Relaxed structures from a DFT study of these cases:
- Zn on In's site with added H near the interface of amorphous Al2O3 on bixbyite In2O3(001)
- Zn on In's site near the interface of amorphous Al2O3 on bixbyite In2O3(001)

They can include metastable forms and reference structures, such as a clean host or a free molecule. Learned potentials proposed many of the starting structures, and made any amorphous part.

A periodic cell (Al44In47O138Zn, charge +1), relaxed in r2SCAN:
230
Lattice="10.1571 0 0 0 10.1571 0 0 0 26.5713" pbc="T T T"
O 6.647 4.101 0.049
O 2.073 4.526 0.156
O 3.894 9.384 0.317
In 0.146 4.946 1.034
In 2.638 7.736 0.951
In 7.921 2.695 1.147
In 0.206 9.793 1.072
In 2.745 2.76 1.194
In 5.303 5.41 1.187
In 7.614 7.718 1.172
In 5.282 0.52 1.268
O 9.321 1.228 2.079
O 1.204 6.411 2.115
O 6.322 9.076 2.137
O 4.236 3.986 2.2
O 3.993 6.759 2.301
O 1.721 9.136 2.406
O 3.671 1.306 2.537
O 8.787 4.143 2.469
O 6.761 6.293 2.499
O 9.083 8.64 2.47
O 6.519 1.728 2.605
O 1.387 3.626 2.591
In 7.838 0.114 3.342
In 2.678 5.22 3.312
In 10.006 2.677 3.679
In 0.492 7.744 3.663
In 5.519 7.73 3.67
In 4.936 2.658 3.768
In 2.671 0.139 3.996
In 7.798 5.215 4.051
O 4.01 8.706 4.744
O 1.371 1.711 4.814
O 6.46 3.667 4.825
O 9.11 6.802 4.796
O 6.797 9.177 4.849
O 8.768 1.271 4.864
O 3.673 4.126 4.887
O 1.741 6.348 4.858
O 9.226 4.028 5.243
O 6.332 6.428 5.229
O 1.259 9.11 5.207
O 4.11 1.322 5.271
In 0.173 0.502 6.239
In 2.704 2.701 6.235
In 7.798 2.699 6.241
In 0.168 5.58 6.226
In 2.685 7.769 6.221
In 7.768 7.776 6.218
In 5.243 9.96 6.213
In 5.236 4.894 6.251
O 6.356 1.359 7.179
O 1.285 4.048 7.192
O 4.109 6.435 7.197
O 9.196 9.123 7.183
O 3.654 9.208 7.536
O 1.73 1.289 7.579
O 6.823 4.13 7.565
O 8.745 6.36 7.553
O 1.348 6.816 7.637
O 6.425 8.748 7.626
O 9.136 1.742 7.655
O 4.045 3.661 7.667
In 7.77 0.17 8.414
In 2.683 5.236 8.454
In 0.515 2.737 8.792
In 5.594 2.71 8.786
In 4.877 7.798 8.756
In 9.963 7.767 8.776
In 2.691 0.174 9.106
In 7.803 5.249 9.115
O 6.436 6.831 9.845
O 6.824 1.3 9.947
O 4.026 1.748 9.929
O 9.147 3.711 9.892
O 1.336 8.766 9.873
O 8.729 9.203 9.942
O 1.699 4.155 9.996
O 3.66 6.388 9.958
O 1.26 1.361 10.349
O 6.385 4.075 10.316
O 4.093 9.157 10.317
O 9.215 6.424 10.358
In 5.201 0.551 11.32
In 2.655 2.718 11.327
In 7.836 2.756 11.3
Zn 0.14 4.943 11.277
In 5.255 5.617 11.28
In 2.666 7.807 11.279
In 7.75 7.785 11.295
In 0.128 10.001 11.304
O 4.143 4.049 12.163
O 6.291 9.145 12.224
O 1.212 6.406 12.286
O 9.2 1.38 12.378
O 6.437 1.836 12.619
O 8.816 4.158 12.641
O 6.787 6.38 12.626
O 4.016 6.89 12.684
O 9.102 8.774 12.654
O 1.686 9.183 12.654
O 3.619 1.331 12.843
O 1.395 3.659 12.78
In 7.688 0.157 13.412
In 2.703 5.281 13.359
In 4.926 2.781 13.819
In 0.417 7.716 13.781
In 10.007 2.779 13.902
In 5.49 7.79 13.917
In 7.908 5.319 14.142
In 2.533 0.101 14.26
O 3.903 4.37 14.814
O 8.925 6.998 14.89
O 6.967 8.99 14.866
O 4.138 9.1 15.004
O 1.06 1.452 15.101
O 6.721 3.61 15.053
O 8.672 1.139 15.196
O 5.794 1.3 15.177
O 2.079 6.322 15.222
O 6.123 6.203 15.264
O 9.35 4.171 15.389
O 1.088 8.934 15.428
Al 7.259 2.041 15.769
Al 7.982 8.097 15.927
Al 4.751 0.224 16.063
Al 10.119 0.206 16.09
Al 5.983 4.751 16.213
O 3.336 1.24 16.321
Al 3.079 5.005 16.274
O 1.638 3.934 16.447
Al 1.689 7.386 16.633
Al 1.886 2.138 16.754
Al 0.077 4.811 16.758
O 9.107 9.081 16.915
O 4.619 4.115 17.148
O 0.161 6.543 17.245
O 7.016 7.646 17.334
O 7.436 4.896 17.36
O 0.585 1.123 17.543
O 7.318 2.114 17.541
O 5.622 9.999 17.518
O 3.019 6.276 17.571
O 1.418 8.587 17.984
Al 9.824 8.132 18.329
Al 8 3.527 18.405
O 9.773 3.996 18.378
Al 7.434 6.323 18.371
O 2.393 2.823 18.531
Al 5.846 8.446 18.464
Al 4.119 3.233 18.578
Al 6.522 0.88 18.691
O 4.166 8.229 18.95
O 5.925 6.512 19.233
Al 0.708 0.718 19.276
Al 3.77 6.423 19.277
Al 2.554 8.764 19.29
O 4.994 1.847 19.383
O 8.74 6.962 19.422
Al 1.065 3.593 19.474
O 6.814 9.433 19.56
O 9.714 9.517 19.624
O 6.9 3.949 19.706
O 4.174 4.591 19.698
O 2.406 0.288 19.777
O 7.687 1.465 20.024
O 2.164 7.254 20.106
O 0.248 2.181 20.214
O 1.787 4.717 20.645
Al 5.865 5.29 20.592
Al 8.201 9.869 20.649
Al 3.909 1.013 20.761
Al 6.466 2.571 20.892
O 4.351 6.348 21.197
Al 8.459 6.817 21.227
Al 1.509 6.318 21.437
O 3.066 2.429 21.529
Al 3.588 4.226 21.478
Al 9.274 2.287 21.632
O 5.531 1.207 21.723
O 7.193 5.734 21.73
O 5.405 3.929 21.772
O 7.841 8.405 21.792
O 3.709 9.484 21.765
O 9.951 6.157 21.946
O 9.115 0.55 22.043
O 7.75 2.998 22.072
Al 3.96 7.73 22.194
O 0.177 3.386 22.601
O 2.315 7.304 22.739
Al 1.87 2.795 22.91
O 1.449 0.925 22.953
Al 6.845 4.216 23.064
O 2.796 4.464 23.072
Al 2.904 10.137 23.187
Al 10.118 0.046 23.403
Al 9.878 4.972 23.369
Al 6.941 8.312 23.351
Al 5.701 1.167 23.464
O 5.2 7.787 23.504
O 0.056 8.531 23.938
O 6.883 10.022 24.002
O 4.086 0.883 24.123
O 6.144 2.718 24.14
O 8.329 4.688 24.124
O 5.967 5.351 24.201
O 7.88 7.319 24.444
O 0.839 5.811 24.49
Al 1.705 7.623 24.477
O 2.499 9.261 24.612
O 1.714 2.992 24.685
O 9.478 1.019 24.806
Al 2.431 4.778 24.941
Al 4.863 6.562 24.885
Al 7.431 5.702 25.347
O 3.135 6.716 25.282
Al 7.903 0.352 25.397
Al 9.397 7.74 25.39
Al 0.486 2.165 25.601
O 4.221 4.508 25.59
Al 3.228 0.389 25.737
Al 5.4 3.147 25.667
O 6.016 6.776 26.29
O 0.869 8.006 26.286
O 8.58 9.13 26.314
O 4.263 1.923 26.449
O 6.916 1.26 26.482
O 8.786 6.309 26.539
O 1.605 1.074 26.552
O 9.652 3.218 26.554

A periodic cell (Al44In47O138Zn, charge +1), relaxed in r2SCAN:
230
Lattice="10.1571 0 0 0 10.1571 0 0 0 26.5713" pbc="T T T"
O 6.496 4.023 0.134
O 1.98 4.525 0.281
O 3.895 9.476 0.351
In 2.697 7.772 0.948
In 7.893 2.692 1.117
In 0.098 4.963 1.085
In 7.62 7.754 1.14
In 0.232 9.83 1.066
In 5.312 0.572 1.244
In 2.721 2.785 1.234
In 5.371 5.434 1.266
O 9.333 1.236 2.1
O 6.33 9.095 2.141
O 4.215 4.036 2.231
O 1.205 6.439 2.155
O 4.026 6.795 2.338
O 1.735 9.168 2.42
O 3.68 1.336 2.546
O 8.756 4.134 2.494
O 6.817 6.34 2.542
O 9.091 8.646 2.487
O 6.525 1.735 2.629
O 1.387 3.632 2.684
In 7.846 0.116 3.324
In 2.668 5.25 3.307
In 9.992 2.675 3.68
In 0.5 7.765 3.668
In 5.547 7.759 3.674
In 4.932 2.675 3.753
In 2.681 0.154 3.99
In 7.814 5.224 4.075
O 1.362 1.704 4.833
O 6.455 3.677 4.82
O 4.03 8.721 4.76
O 8.763 1.265 4.876
O 3.665 4.141 4.902
O 1.754 6.359 4.894
O 9.135 6.809 4.879
O 6.821 9.185 4.872
O 1.275 9.113 5.228
O 4.115 1.337 5.281
O 9.221 4.037 5.285
O 6.356 6.439 5.27
In 0.177 0.507 6.23
In 2.693 2.711 6.216
In 7.787 2.674 6.213
In 5.214 4.895 6.22
In 0.193 5.587 6.246
In 2.709 7.778 6.22
In 7.782 7.781 6.245
In 5.249 9.961 6.199
O 6.357 1.341 7.189
O 1.287 4.059 7.212
O 4.131 6.436 7.221
O 9.213 9.128 7.196
O 6.783 4.094 7.522
O 3.68 9.212 7.547
O 1.724 1.307 7.587
O 6.446 8.743 7.646
O 9.124 1.737 7.668
O 4.03 3.656 7.671
O 8.798 6.379 7.733
O 1.383 6.826 7.666
In 7.779 0.163 8.425
In 2.701 5.23 8.462
In 0.499 2.743 8.777
In 5.559 2.665 8.755
In 4.918 7.793 8.754
In 10.04 7.84 8.765
In 7.702 5.164 9.043
In 2.712 0.213 9.084
O 4.015 1.748 9.949
O 9.092 3.767 9.859
O 6.555 6.803 9.866
O 1.369 8.856 9.854
O 6.811 1.278 9.956
O 1.721 4.122 9.993
O 3.699 6.4 9.966
O 8.733 9.145 9.955
O 6.312 4.046 10.29
O 4.13 9.161 10.298
O 1.234 1.399 10.378
O 9.776 6.618 10.816
In 2.685 7.872 11.237
In 5.182 0.555 11.343
In 7.777 2.74 11.289
Zn 0.133 4.61 11.294
In 5.232 5.593 11.295
In 0.117 10.026 11.328
In 2.661 2.719 11.354
In 7.709 7.844 11.365
O 0.752 6.654 11.832
O 4.133 4.043 12.23
O 6.229 9.14 12.268
O 9.164 1.402 12.373
O 6.397 1.831 12.639
O 8.732 4.132 12.622
O 6.73 6.393 12.612
O 3.881 6.856 12.689
O 9.049 8.852 12.687
O 1.667 9.155 12.654
O 1.344 3.767 12.762
O 3.58 1.326 12.856
In 2.7 5.248 13.443
In 7.621 0.167 13.471
In 0.333 7.755 13.809
In 4.9 2.738 13.884
In 9.961 2.778 13.901
In 5.448 7.744 13.956
In 7.846 5.31 14.131
In 2.51 0.072 14.287
O 8.82 7.015 14.845
O 3.823 4.308 14.877
O 1.75 6.485 14.894
O 6.897 8.984 14.914
O 4.093 9.018 15.012
O 1.017 1.46 15.067
O 6.684 3.567 15.085
O 8.638 1.13 15.21
O 5.766 1.238 15.207
O 6.059 6.135 15.244
O 9.293 4.17 15.334
O 1.033 8.994 15.432
Al 7.216 2.003 15.801
Al 7.944 8.093 15.955
Al 4.751 0.113 16.089
Al 10.077 0.197 16.094
O 3.312 1.161 16.228
Al 6.037 4.743 16.267
O 1.577 3.872 16.366
Al 3.142 4.706 16.438
Al 1.608 7.326 16.538
Al 1.872 2.068 16.696
Al 0.024 4.779 16.702
O 9.094 9.066 16.932
O 4.682 4 17.166
O 0.091 6.507 17.157
O 7.459 4.87 17.395
O 2.842 6.124 17.449
O 7.027 7.578 17.352
O 0.607 1.079 17.531
O 7.28 2.048 17.561
O 5.545 9.88 17.59
O 1.466 8.476 17.965
O 9.752 3.921 18.288
Al 9.869 8.129 18.346
O 2.453 2.803 18.414
Al 7.989 3.457 18.414
Al 7.596 6.317 18.403
Al 4.185 3.141 18.619
Al 5.839 8.268 18.576
Al 6.512 0.783 18.718
O 4.12 7.924 18.914
Al 0.759 0.694 19.271
Al 1.079 3.588 19.324
Al 3.287 6.19 19.338
Al 2.602 8.707 19.293
O 5.014 1.766 19.398
O 6.224 6.588 19.414
O 8.915 6.943 19.437
O 4.263 4.561 19.646
O 6.817 9.379 19.595
O 9.752 9.52 19.601
O 2.471 0.256 19.733
O 6.917 3.889 19.718
O 7.723 1.424 20.032
O 1.844 4.937 20.137
O 0.317 2.19 20.157
O 2.103 7.339 20.269
Al 5.956 5.318 20.605
Al 8.244 9.817 20.656
Al 3.951 0.988 20.792
Al 6.511 2.549 20.926
O 4.297 6.247 21.222
Al 8.582 6.776 21.249
Al 3.735 4.252 21.434
O 3.122 2.482 21.49
Al 9.286 2.258 21.562
Al 1.667 6.176 21.607
O 5.558 1.214 21.747
O 7.331 5.664 21.736
O 5.471 3.938 21.789
O 7.912 8.362 21.796
O 3.757 9.494 21.77
O 9.197 0.527 22.006
O 10.068 6.116 21.995
O 7.782 2.939 22.103
Al 4.009 7.71 22.193
O 0.165 3.385 22.492
O 2.474 4.682 22.618
Al 1.845 2.861 22.799
O 2.41 7.356 22.846
O 1.519 0.976 22.941
Al 6.971 4.231 23.089
Al 2.957 10.148 23.207
Al 6.966 8.29 23.346
Al 0.028 0.078 23.397
Al 9.989 4.953 23.397
Al 5.758 1.182 23.49
O 5.24 7.735 23.49
O 0.132 8.575 23.958
O 6.929 10.017 23.986
O 4.132 0.92 24.126
O 6.194 2.729 24.169
O 8.465 4.669 24.17
O 6.153 5.388 24.174
O 7.973 7.376 24.444
Al 1.777 7.704 24.531
O 1.677 3.174 24.586
O 0.881 5.882 24.561
O 2.519 9.349 24.662
O 9.518 1.061 24.777
Al 4.857 6.36 24.888
Al 2.345 4.886 25.173
O 4.125 4.585 25.281
Al 7.52 5.793 25.262
Al 7.955 0.353 25.378
O 3.157 6.811 25.447
Al 9.476 7.774 25.398
Al 0.494 2.262 25.566
Al 5.29 3.277 25.573
Al 3.253 0.476 25.751
O 6.045 6.733 26.296
O 0.902 8.075 26.334
O 8.639 9.15 26.317
O 4.246 2.013 26.435
O 1.619 1.181 26.523
O 6.972 1.17 26.523
O 9.616 3.227 26.566
O 8.815 6.338 26.55

A periodic cell (Al44In47O138Zn, charge +1), relaxed in r2SCAN:
230
Lattice="10.1571 0 0 0 10.1571 0 0 0 26.5713" pbc="T T T"
O 6.508 4.05 0.104
O 1.975 4.531 0.262
O 3.891 9.487 0.336
In 2.691 7.783 0.935
In 0.225 9.843 1.047
In 7.89 2.71 1.1
In 0.096 4.979 1.063
In 7.612 7.769 1.125
In 5.303 0.588 1.234
In 2.72 2.8 1.221
In 5.358 5.446 1.243
O 9.33 1.256 2.077
O 1.213 6.451 2.128
O 6.323 9.113 2.12
O 4.217 4.046 2.22
O 4.018 6.806 2.323
O 1.733 9.184 2.399
O 3.678 1.353 2.536
O 8.757 4.148 2.467
O 6.806 6.352 2.509
O 9.087 8.674 2.452
O 6.519 1.758 2.612
O 1.39 3.645 2.672
In 7.843 0.138 3.302
In 2.67 5.259 3.297
In 0.496 7.78 3.631
In 5.532 7.774 3.646
In 4.933 2.692 3.75
In 9.994 2.687 3.66
In 2.677 0.172 3.974
In 7.812 5.241 4.038
O 4.022 8.742 4.74
O 1.366 1.724 4.83
O 6.462 3.696 4.816
O 9.127 6.824 4.783
O 6.811 9.206 4.838
O 8.762 1.283 4.853
O 3.671 4.157 4.899
O 1.747 6.369 4.871
O 9.232 4.047 5.247
O 6.337 6.455 5.218
O 1.268 9.127 5.199
O 4.111 1.354 5.273
In 0.173 0.517 6.204
In 2.699 2.727 6.214
In 7.804 2.714 6.204
In 5.242 4.917 6.215
In 0.178 5.603 6.205
In 2.693 7.79 6.189
In 7.775 7.789 6.181
In 5.251 9.981 6.177
O 6.366 1.374 7.155
O 1.283 4.073 7.223
O 4.125 6.456 7.179
O 9.206 9.135 7.157
O 6.824 4.146 7.549
O 8.752 6.378 7.53
O 3.668 9.216 7.52
O 1.723 1.313 7.592
O 9.132 1.743 7.63
O 1.367 6.839 7.644
O 6.437 8.764 7.606
O 4.043 3.681 7.666
In 7.782 0.17 8.366
In 2.712 5.264 8.41
In 5.616 2.722 8.721
In 4.899 7.804 8.717
In 9.967 7.815 8.727
In 0.492 2.736 8.765
In 2.695 0.165 9.059
In 7.816 5.258 9.081
O 6.452 6.837 9.828
O 6.821 1.28 9.911
O 4.071 1.72 9.861
O 9.134 3.712 9.852
O 3.668 6.403 9.94
O 1.344 8.801 9.867
O 8.745 9.252 9.937
O 1.756 4.148 10.013
O 6.371 4.06 10.313
O 9.241 6.484 10.295
O 4.114 9.17 10.291
O 1.273 1.402 10.385
Zn 0.299 5.128 10.957
In 2.771 2.692 11.191
In 7.838 2.684 11.193
In 5.28 5.627 11.237
In 2.7 7.848 11.249
In 5.241 0.531 11.273
In 7.775 7.785 11.263
In 0.136 10.01 11.304
O 4.019 4.102 12.145
O 6.308 9.138 12.219
O 1.339 6.416 12.292
O 9.163 1.371 12.418
O 6.407 1.85 12.593
O 0.007 4.065 12.641
O 6.835 6.349 12.609
O 4.119 6.96 12.632
O 9.113 8.768 12.644
O 8.661 4.117 12.654
O 1.689 9.184 12.651
O 3.546 1.375 12.803
In 7.659 0.126 13.421
In 2.853 5.469 13.392
In 4.89 2.73 13.842
In 0.41 7.698 13.76
In 5.56 7.777 13.926
In 9.859 2.574 14.112
In 7.834 5.347 14.216
In 2.565 0.044 14.264
O 3.637 4.152 14.757
O 8.925 6.986 14.882
O 7.009 8.959 14.895
O 4.16 9.034 14.975
O 1.063 1.365 15.097
O 6.653 3.56 15.085
O 8.643 1.113 15.242
O 5.769 1.207 15.161
O 6.013 6.11 15.24
O 2.135 6.297 15.239
O 9.249 4.133 15.377
O 1.094 8.871 15.436
Al 7.184 1.986 15.798
Al 8.023 8.079 15.977
Al 0.012 0.11 16.142
Al 4.757 0.117 16.091
O 3.325 1.145 16.26
Al 6.011 4.733 16.293
Al 2.995 4.891 16.276
O 1.529 3.84 16.404
Al 1.649 7.289 16.676
Al 1.913 2.077 16.762
Al 10.155 4.75 16.752
O 9.138 9.05 16.965
O 4.576 4.069 17.076
O 0.089 6.483 17.197
O 7.058 7.569 17.346
O 7.448 4.855 17.4
O 0.63 1.059 17.55
O 7.244 2.056 17.55
O 2.809 6.087 17.628
O 5.573 9.871 17.569
O 1.453 8.491 18.024
O 9.734 3.913 18.339
Al 7.975 3.433 18.439
Al 7.593 6.303 18.414
Al 9.866 8.12 18.406
O 2.434 2.784 18.459
Al 4.159 3.194 18.558
Al 5.846 8.271 18.576
Al 6.483 0.796 18.72
O 4.126 7.971 18.949
Al 0.751 0.696 19.3
O 4.984 1.794 19.358
Al 1.082 3.586 19.37
Al 3.324 6.2 19.39
O 6.205 6.588 19.397
Al 2.599 8.709 19.353
O 8.9 6.938 19.461
O 4.277 4.562 19.643
O 6.806 9.392 19.597
O 9.737 9.526 19.629
O 6.903 3.91 19.718
O 2.455 0.263 19.757
O 7.702 1.45 20.006
O 0.303 2.187 20.183
O 1.872 4.885 20.246
O 2.091 7.322 20.295
Al 5.935 5.322 20.604
Al 8.222 9.835 20.666
Al 3.935 1.011 20.773
Al 6.496 2.57 20.92
O 4.285 6.263 21.207
Al 8.569 6.783 21.273
Al 3.698 4.243 21.422
O 3.105 2.481 21.5
Al 9.286 2.275 21.592
Al 1.663 6.17 21.648
O 5.547 1.225 21.723
O 7.308 5.676 21.733
O 5.45 3.945 21.787
O 7.897 8.373 21.799
O 3.745 9.498 21.762
O 9.164 0.543 22.017
O 10.055 6.117 22.009
O 7.773 2.958 22.092
Al 3.999 7.721 22.194
O 0.166 3.397 22.516
O 2.505 4.682 22.688
Al 1.846 2.861 22.821
O 1.497 0.975 22.927
O 2.406 7.361 22.859
Al 6.947 4.241 23.085
Al 2.939 10.155 23.195
Al 6.95 8.298 23.348
Al 0.012 0.08 23.395
Al 9.964 4.96 23.414
Al 5.74 1.191 23.473
O 5.227 7.746 23.485
O 0.119 8.575 23.944
O 6.911 10.029 23.976
O 4.114 0.931 24.107
O 6.178 2.737 24.152
O 8.438 4.67 24.17
O 6.131 5.399 24.162
O 7.96 7.373 24.431
Al 1.765 7.715 24.54
O 1.687 3.153 24.6
O 0.868 5.879 24.562
O 2.503 9.363 24.654
O 9.508 1.067 24.773
Al 4.843 6.372 24.885
Al 2.345 4.88 25.148
O 4.126 4.599 25.305
Al 7.495 5.792 25.267
Al 7.939 0.366 25.367
O 3.147 6.824 25.442
Al 9.458 7.778 25.386
Al 0.487 2.261 25.568
Al 5.29 3.286 25.566
Al 3.245 0.487 25.741
O 6.033 6.751 26.281
O 0.889 8.082 26.316
O 8.623 9.159 26.295
O 4.241 2.022 26.421
O 1.611 1.181 26.522
O 6.96 1.192 26.508
O 9.61 3.241 26.546
O 8.804 6.348 26.538

A periodic cell (Al44In47O138Zn, net moment 1 μB), relaxed in r2SCAN:
230
Lattice="10.1571 0 0 0 10.1571 0 0 0 26.5713" pbc="T T T"
O 6.683 4.107 0.061
O 2.102 4.517 0.15
O 3.888 9.338 0.325
In 0.176 4.93 1.017
In 2.618 7.716 0.985
In 0.205 9.787 1.075
In 7.944 2.699 1.176
In 2.747 2.761 1.191
In 5.299 5.399 1.18
In 7.621 7.705 1.185
In 5.251 0.491 1.306
O 9.317 1.218 2.076
O 1.205 6.402 2.122
O 6.325 9.066 2.137
O 4.252 3.968 2.198
O 3.994 6.741 2.309
O 1.716 9.133 2.414
O 8.807 4.146 2.479
O 6.758 6.28 2.498
O 9.087 8.633 2.469
O 3.658 1.298 2.551
O 6.517 1.711 2.592
O 1.396 3.618 2.596
In 2.681 5.207 3.328
In 7.843 0.107 3.355
In 10.017 2.68 3.698
In 0.494 7.735 3.677
In 5.521 7.717 3.683
In 4.939 2.652 3.781
In 2.668 0.136 4.018
In 7.804 5.21 4.059
O 4.01 8.7 4.742
O 1.376 1.71 4.828
O 6.469 3.66 4.819
O 9.109 6.798 4.789
O 6.796 9.168 4.845
O 8.772 1.273 4.856
O 3.68 4.117 4.892
O 1.744 6.342 4.864
O 6.334 6.42 5.228
O 1.262 9.104 5.212
O 4.112 1.317 5.275
O 9.234 4.027 5.25
In 0.171 5.578 6.246
In 2.69 7.765 6.239
In 7.771 7.77 6.23
In 5.247 9.96 6.227
In 0.178 0.499 6.255
In 2.708 2.698 6.26
In 7.804 2.701 6.256
In 5.24 4.892 6.268
O 6.357 1.366 7.173
O 1.292 4.047 7.21
O 4.111 6.434 7.201
O 9.2 9.114 7.173
O 8.747 6.352 7.536
O 3.656 9.211 7.538
O 1.738 1.286 7.591
O 9.149 1.73 7.637
O 6.823 4.136 7.56
O 1.353 6.814 7.644
O 6.427 8.752 7.62
O 4.048 3.663 7.677
In 7.775 0.177 8.417
In 2.683 5.234 8.485
In 0.512 2.737 8.818
In 5.603 2.72 8.807
In 4.881 7.8 8.77
In 9.967 7.775 8.786
In 2.704 0.184 9.128
In 7.819 5.252 9.125
O 9.119 3.684 9.845
O 6.442 6.841 9.828
O 6.824 1.305 9.94
O 4.031 1.765 9.947
O 1.353 8.771 9.874
O 8.751 9.235 9.934
O 1.697 4.158 10.033
O 3.666 6.39 9.967
O 6.385 4.083 10.319
O 9.224 6.449 10.326
O 4.104 9.163 10.32
O 1.28 1.373 10.363
In 5.224 0.555 11.324
In 7.867 2.769 11.293
Zn 0.141 4.98 11.269
In 5.284 5.634 11.292
In 2.673 7.806 11.297
In 7.773 7.788 11.277
In 0.142 10.011 11.305
In 2.669 2.732 11.369
O 4.179 4.067 12.202
O 6.318 9.153 12.212
O 1.252 6.415 12.318
O 9.23 1.392 12.382
O 6.476 1.842 12.611
O 8.886 4.17 12.622
O 6.833 6.378 12.602
O 9.119 8.783 12.645
O 4.049 6.909 12.688
O 1.7 9.208 12.652
O 3.667 1.328 12.852
O 1.535 3.608 12.925
In 7.715 0.165 13.41
In 2.753 5.299 13.397
In 4.97 2.795 13.8
In 0.426 7.724 13.768
In 10.051 2.787 13.899
In 5.533 7.801 13.901
In 7.953 5.326 14.126
In 2.554 0.104 14.258
O 4.113 4.52 14.885
O 8.965 6.995 14.89
O 6.982 9.019 14.862
O 6.747 3.629 15.006
O 4.162 9.117 15.004
O 1.073 1.423 15.113
O 8.686 1.149 15.201
O 5.804 1.341 15.19
O 2.106 6.295 15.251
O 6.247 6.285 15.267
O 9.364 4.15 15.397
O 1.115 8.911 15.436
Al 7.284 2.075 15.76
Al 7.948 8.053 15.904
Al 4.77 0.247 16.054
Al 10.115 0.187 16.085
Al 5.868 4.777 16.069
O 3.353 1.254 16.34
Al 3.1 5.017 16.307
O 1.672 3.923 16.436
Al 1.691 7.394 16.628
Al 0.1 4.806 16.745
Al 1.888 2.123 16.752
O 9.103 9.05 16.892
O 4.622 4.12 17.184
O 7.381 4.905 17.32
O 0.183 6.529 17.256
O 7 7.686 17.358
O 0.581 1.11 17.543
O 7.333 2.12 17.541
O 5.621 10.031 17.523
O 3.041 6.294 17.591
O 1.405 8.582 17.992
Al 7.373 6.316 18.338
Al 9.805 8.109 18.306
Al 7.974 3.573 18.36
O 9.767 3.997 18.364
O 2.382 2.815 18.543
Al 5.836 8.487 18.458
Al 4.109 3.229 18.585
Al 6.532 0.9 18.689
O 4.168 8.255 18.971
O 5.878 6.493 19.23
Al 0.696 0.705 19.27
Al 3.813 6.43 19.275
Al 2.543 8.756 19.29
O 4.995 1.853 19.397
O 8.699 6.936 19.404
Al 1.047 3.585 19.468
O 6.797 9.449 19.573
O 9.699 9.503 19.618
O 6.899 3.95 19.706
O 4.158 4.578 19.721
O 2.393 0.28 19.783
O 7.691 1.462 20.046
O 2.176 7.25 20.12
O 0.239 2.17 20.213
Al 5.856 5.276 20.596
Al 8.198 9.864 20.642
O 1.763 4.701 20.656
Al 3.897 1.005 20.756
Al 6.457 2.569 20.888
O 4.353 6.34 21.211
Al 8.44 6.797 21.204
Al 1.493 6.306 21.428
O 3.054 2.412 21.54
Al 3.573 4.213 21.48
Al 9.247 2.282 21.614
O 5.519 1.198 21.72
O 7.165 5.742 21.746
O 5.394 3.918 21.781
O 7.851 8.396 21.782
O 3.694 9.482 21.77
O 9.933 6.147 21.941
O 9.108 0.544 22.045
O 7.735 3.006 22.074
Al 3.94 7.728 22.175
O 0.156 3.369 22.608
O 2.301 7.29 22.736
Al 1.854 2.784 22.91
O 1.444 0.907 22.977
Al 6.811 4.213 23.074
O 2.789 4.445 23.077
Al 2.898 10.122 23.197
Al 6.956 8.317 23.332
Al 10.104 0.041 23.405
Al 9.857 4.962 23.368
Al 5.691 1.153 23.451
O 5.206 7.818 23.478
O 0.045 8.528 23.948
O 6.883 10.02 23.999
O 4.087 0.857 24.138
O 6.159 2.692 24.132
O 8.299 4.696 24.124
O 5.898 5.327 24.25
O 0.831 5.794 24.487
O 7.852 7.319 24.453
Al 1.7 7.583 24.476
O 2.518 9.214 24.614
O 1.712 2.975 24.687
O 9.466 1.018 24.806
Al 2.449 4.755 24.935
Al 4.895 6.657 24.86
O 3.165 6.64 25.243
Al 7.883 0.379 25.395
Al 7.41 5.684 25.364
Al 9.377 7.746 25.392
Al 0.485 2.152 25.603
O 4.272 4.357 25.592
Al 3.224 0.35 25.747
Al 5.518 2.996 25.733
O 6.005 6.789 26.3
O 0.868 7.983 26.284
O 8.558 9.152 26.32
O 6.861 1.346 26.424
O 1.599 1.045 26.544
O 4.258 1.862 26.478
O 8.779 6.311 26.537
O 9.652 3.2 26.558
